Relaxed crystal structures

TlBS3 (P21/c), relaxed in r2SCAN+rVV10:
{"group": "P2_1/c", "cell": {"a": 6.844, "b": 11.717, "c": 5.762, "beta": 113.91}, "sites": [["Tl", "4e", 0.2477, 0.0816, 0.2814], ["B", "4e", 0.1943, 0.7287, 0.1319], ["S", "4e", 0.0259, 0.6949, 0.784], ["S", "4e", 0.3053, 0.593, 0.324], ["S", "4e", 0.4445, 0.6822, 0.664]]}

TlTaS3 (Pnma), relaxed in r2SCAN+rVV10:
{"group": "Pnma", "cell": {"a": 6.165, "b": 6.772, "c": 12.306}, "sites": [["Tl", "4c", 0.6832, 0.25, 0.5794], ["Ta", "4c", 0.0085, 0.25, 0.2961], ["S", "4c", 0.1574, 0.25, 0.4592], ["S", "8d", 0.2119, 0.4924, 0.2006]]}

TlUS3 (R-3), relaxed in r2SCAN+rVV10:
{"group": "R-3", "cell": {"a": 6.982, "c": 20.772}, "sites": [["Tl", "6c", 0, 0, 0.1391], ["U", "6c", 0, 0, 0.3361], ["S", "18f", 0.3881, 0.0054, 0.0708]]}

TlTaS3 (R-3), relaxed in r2SCAN+rVV10:
{"group": "R-3", "cell": {"a": 6.422, "c": 21.482}, "sites": [["Tl", "6c", 0, 0, 0.1413], ["Ta", "6c", 0, 0, 0.3435], ["S", "18f", 0.3983, 0.0086, 0.0667]]}

CsUS3 (R-3), relaxed in r2SCAN+rVV10:
{"group": "R-3", "cell": {"a": 7.065, "c": 23.158}, "sites": [["Cs", "6c", 0, 0, 0.142], ["U", "6c", 0, 0, 0.3353], ["S", "18f", 0.4021, 0.0045, 0.0644]]}

CsUS3 (P63/mmc), relaxed in r2SCAN+rVV10:
{"group": "P6_3/mmc", "cell": {"a": 7.365, "c": 6.784}, "sites": [["Cs", "2d", "1/3", "2/3", 0.75], ["U", "2a", 0, 0, 0], ["S", "6h", 0.1576, 0.3152, 0.25]]}

TlUS3 (Pnma), relaxed in r2SCAN+rVV10:
{"group": "Pnma", "cell": {"a": 8.939, "b": 4.055, "c": 14.723}, "sites": [["Tl", "4c", 0.4435, 0.25, 0.8168], ["U", "4c", 0.1769, 0.25, 0.0563], ["S", "4c", 0.2854, 0.25, 0.2093], ["S", "4c", 0.1676, 0.25, 0.4975], ["S", "4c", 0.0132, 0.25, 0.9009]]}

CsTaS3 (P212121), relaxed in r2SCAN+rVV10:
{"group": "P2_12_12_1", "cell": {"a": 12.63, "b": 7.32, "c": 6.005}, "sites": [["Cs", "4a", 0.5804, 0.0048, 0.5046], ["Ta", "4a", 0.2455, 0.0471, 0.781], ["S", "4a", 0.1683, 0.2558, -0.0009], ["S", "4a", 0.173, 0.7824, 0.9829], ["S", "4a", 0.4, 0.0109, 0.9965]]}

CsTaS3 (P212121), relaxed in PBEsol:
{"group": "P2_12_12_1", "cell": {"a": 12.574, "b": 7.29, "c": 5.928}, "sites": [["Cs", "4a", 0.5788, 0.009, 0.4994], ["Ta", "4a", 0.2539, 0.0444, 0.7768], ["S", "4a", 0.1712, 0.2451, 1.0097], ["S", "4a", 0.1755, 0.7764, 0.9771], ["S", "4a", 0.4039, 0.0099, 1.0026]]}
